Relaxed point defects in Y2AlSiGe (Imm2)

Each is one defect in a periodic cell, named by the atoms that it adds and removes. Nearby atoms may have rearranged, and its site needn't be the most stable one. Unless it was free, the lattice is the bulk crystal's, which may come from another functional.

One Y vacancy (Al12Ge12Si12Y23), relaxed in r2SCAN:
59
Lattice="8.7252 0 -5.8579 17.4505 0 0 0 -12.2513 0" pbc="T T T"
Y 11.232 -10.243 -5.839
Al 8.719 -8.165 -5.816
Al 17.442 -8.171 -5.823
Al 8.719 -4.087 -5.816
Al 17.442 -4.08 -5.823
Y 11.232 -2.008 -5.839
Al 8.722 0 -5.814
Al 17.428 0 -5.812
Ge 13.073 -8.185 -4.607
Ge 21.808 -8.183 -4.638
Ge 13.073 -4.066 -4.607
Ge 21.808 -4.068 -4.638
Ge 13.046 0 -4.582
Ge 21.842 0 -4.613
Si 8.725 -10.17 -4.217
Si 17.467 -10.216 -4.195
Si 8.712 -6.126 -4.201
Si 17.451 -6.126 -4.203
Si 8.725 -2.082 -4.217
Si 17.467 -2.036 -4.195
Al 4.353 -10.223 -2.877
Al 13.18 -10.23 -2.885
Y 6.868 -8.17 -2.943
Y 15.617 -8.16 -2.946
Y 19.299 -8.172 -2.948
Y 10.556 -8.145 -2.945
Al 4.351 -6.126 -2.883
Al 13.089 -6.126 -2.886
Y 6.868 -4.082 -2.943
Y 10.556 -4.106 -2.945
Y 15.617 -4.092 -2.946
Y 19.299 -4.08 -2.948
Al 4.353 -2.028 -2.877
Al 13.18 -2.022 -2.885
Y 6.977 0 -2.938
Y 15.636 0 -2.946
Y 19.307 0 -2.943
Ge 8.75 -10.183 -1.685
Ge 17.463 -10.215 -1.699
Ge 8.713 -6.126 -1.691
Ge 17.451 -6.126 -1.701
Ge 8.75 -2.069 -1.685
Ge 17.463 -2.036 -1.699
Si 4.357 -8.178 -1.256
Si 13.074 -8.186 -1.285
Si 4.357 -4.073 -1.256
Si 13.074 -4.065 -1.285
Si 4.39 0 -1.257
Si 13.093 0 -1.281
Y 11.237 -10.245 -0.054
Y 11.237 -2.006 -0.054
Y 6.209 -10.221 -0.004
Y 14.937 -10.216 -0.027
Y 2.515 -6.126 -0.021
Y 6.193 -6.126 -0.011
Y 11.244 -6.126 -0.014
Y 14.919 -6.126 -0.021
Y 6.209 -2.031 -0.004
Y 14.937 -2.035 -0.027

One Al vacancy (Al11Ge12Si12Y24), relaxed in r2SCAN:
59
Lattice="8.7252 0 -5.8579 17.4505 0 0 0 -12.2513 0" pbc="T T T"
Al 8.725 -8.178 -5.815
Al 17.45 -8.169 -5.815
Al 8.725 -4.073 -5.815
Al 17.45 -4.082 -5.815
Al 17.45 0 -5.813
Ge 13.08 -8.171 -4.624
Ge 21.821 -8.171 -4.624
Ge 13.08 -4.08 -4.624
Ge 21.821 -4.08 -4.624
Ge 13.027 0 -4.627
Ge 21.874 0 -4.627
Si 8.725 -10.253 -4.192
Si 17.45 -10.194 -4.182
Si 8.725 -6.126 -4.208
Si 17.45 -6.126 -4.198
Si 17.45 -2.057 -4.182
Si 8.725 -1.999 -4.192
Y 15.607 0 -3.015
Y 19.294 0 -3.015
Al 4.362 -10.209 -2.885
Al 13.088 -10.209 -2.885
Y 6.886 -8.17 -2.947
Y 10.564 -8.17 -2.947
Y 15.613 -8.172 -2.944
Y 19.288 -8.172 -2.944
Al 4.361 -6.126 -2.886
Al 13.089 -6.126 -2.886
Y 6.886 -4.081 -2.947
Y 10.564 -4.081 -2.947
Y 15.613 -4.079 -2.944
Y 19.288 -4.079 -2.944
Al 4.362 -2.042 -2.885
Al 13.088 -2.042 -2.885
Y 6.892 0 -2.878
Y 10.559 0 -2.878
Ge 17.45 -10.277 -1.685
Ge 8.725 -10.191 -1.695
Ge 8.725 -6.126 -1.697
Ge 17.45 -6.126 -1.691
Ge 8.725 -2.061 -1.695
Ge 17.45 -1.974 -1.685
Si 4.354 -8.17 -1.268
Si 13.097 -8.17 -1.268
Si 4.354 -4.081 -1.268
Si 13.097 -4.081 -1.268
Si 4.319 0 -1.269
Si 13.132 0 -1.269
Y 2.485 -10.188 -0.019
Y 6.193 -10.205 -0.017
Y 11.257 -10.205 -0.017
Y 14.966 -10.188 -0.019
Y 2.513 -6.126 -0.017
Y 6.204 -6.126 -0.016
Y 11.247 -6.126 -0.016
Y 14.937 -6.126 -0.017
Y 2.485 -2.063 -0.019
Y 14.966 -2.063 -0.019
Y 6.193 -2.046 -0.017
Y 11.257 -2.046 -0.017

One Ge vacancy (Al12Ge11Si12Y24), relaxed in r2SCAN:
59
Lattice="8.7252 0 -5.8579 17.4505 0 0 0 -12.2513 0" pbc="T T T"
Al 8.725 -12.228 -5.793
Al 17.45 -12.242 -5.785
Al 8.725 -8.191 -5.793
Al 17.45 -8.177 -5.785
Al 8.725 -4.084 -5.842
Al 17.45 -4.084 -5.823
Ge 13.096 -12.245 -4.618
Ge 21.805 -12.245 -4.618
Ge 13.096 -8.174 -4.618
Ge 21.805 -8.174 -4.618
Ge 13.096 -4.084 -4.63
Ge 21.805 -4.084 -4.63
Si 17.45 -10.209 -4.183
Si 8.725 -6.123 -4.214
Si 17.45 -6.133 -4.218
Si 8.725 -2.044 -4.214
Si 17.45 -2.035 -4.218
Si 8.725 -10.209 -4.12
Y 6.893 -8.148 -2.957
Y 10.558 -8.148 -2.957
Y 6.874 -4.084 -2.955
Y 10.576 -4.084 -2.955
Y 15.605 -4.084 -2.951
Y 19.296 -4.084 -2.951
Y 6.893 -0.02 -2.957
Y 10.558 -0.02 -2.957
Y 15.602 -12.248 -2.925
Y 19.299 -12.248 -2.925
Al 4.388 -10.209 -2.865
Al 13.062 -10.209 -2.865
Y 15.602 -8.171 -2.925
Y 19.299 -8.171 -2.925
Al 4.37 -6.126 -2.887
Al 13.081 -6.126 -2.887
Al 4.37 -2.041 -2.887
Al 13.081 -2.041 -2.887
Ge 17.45 -10.209 -1.696
Ge 8.725 -6.12 -1.72
Ge 17.45 -6.134 -1.705
Ge 8.725 -2.047 -1.72
Ge 17.45 -2.034 -1.705
Si 4.363 -12.246 -1.263
Si 13.088 -12.246 -1.263
Si 4.363 -8.173 -1.263
Si 13.088 -8.173 -1.263
Si 4.364 -4.084 -1.267
Si 13.087 -4.084 -1.267
Y 2.528 -10.209 -0.004
Y 6.225 -10.209 -0.007
Y 11.226 -10.209 -0.007
Y 14.922 -10.209 -0.004
Y 2.522 -6.123 -0.019
Y 6.215 -6.135 -0.026
Y 11.236 -6.135 -0.026
Y 14.929 -6.123 -0.019
Y 2.522 -2.045 -0.019
Y 6.215 -2.032 -0.026
Y 11.236 -2.032 -0.026
Y 14.929 -2.045 -0.019

One Si vacancy (Al12Ge12Si11Y24), relaxed in r2SCAN:
59
Lattice="8.7252 0 -5.8579 17.4505 0 0 0 -12.2513 0" pbc="T T T"
Al 17.45 -12.228 -5.842
Al 17.45 -8.191 -5.842
Al 8.725 -4.084 -5.802
Al 17.45 -4.084 -5.781
Ge 13.091 -12.241 -4.625
Ge 21.81 -12.241 -4.625
Ge 13.091 -8.178 -4.625
Ge 21.81 -8.178 -4.625
Ge 13.09 -4.084 -4.625
Ge 21.811 -4.084 -4.625
Si 17.45 -10.209 -4.192
Si 8.725 -6.123 -4.177
Si 17.45 -6.136 -4.19
Si 8.725 -2.045 -4.177
Si 17.45 -2.031 -4.19
Y 15.605 -8.167 -2.965
Y 19.296 -8.167 -2.965
Y 15.605 0 -2.965
Y 19.296 0 -2.965
Al 4.379 -10.209 -2.9
Al 13.071 -10.209 -2.9
Y 6.889 -8.14 -2.929
Y 10.561 -8.14 -2.929
Al 4.366 -6.124 -2.885
Al 13.084 -6.124 -2.885
Y 6.875 -4.084 -2.94
Y 10.575 -4.084 -2.94
Y 15.607 -4.084 -2.937
Y 19.294 -4.084 -2.937
Al 4.366 -2.044 -2.885
Al 13.084 -2.044 -2.885
Y 6.889 -0.027 -2.929
Y 10.561 -0.027 -2.929
Ge 8.725 -10.209 -1.774
Ge 17.45 -10.209 -1.711
Ge 8.725 -6.116 -1.678
Ge 17.45 -6.129 -1.67
Ge 8.725 -2.051 -1.678
Ge 17.45 -2.038 -1.67
Si 4.356 -12.247 -1.272
Si 13.094 -12.247 -1.272
Si 4.356 -8.172 -1.272
Si 13.094 -8.172 -1.272
Si 4.356 -4.084 -1.262
Si 13.094 -4.084 -1.262
Y 2.514 -10.209 -0.04
Y 6.205 -10.209 -0.037
Y 11.245 -10.209 -0.037
Y 14.936 -10.209 -0.04
Al 17.45 -8.166 -0.001
Y 2.514 -6.136 -0.007
Y 6.205 -6.12 -0.013
Y 11.245 -6.12 -0.013
Y 14.937 -6.136 -0.007
Y 2.514 -2.032 -0.007
Y 6.205 -2.048 -0.013
Y 11.245 -2.048 -0.013
Y 14.937 -2.032 -0.007
Al 17.45 -0.002 -0.001
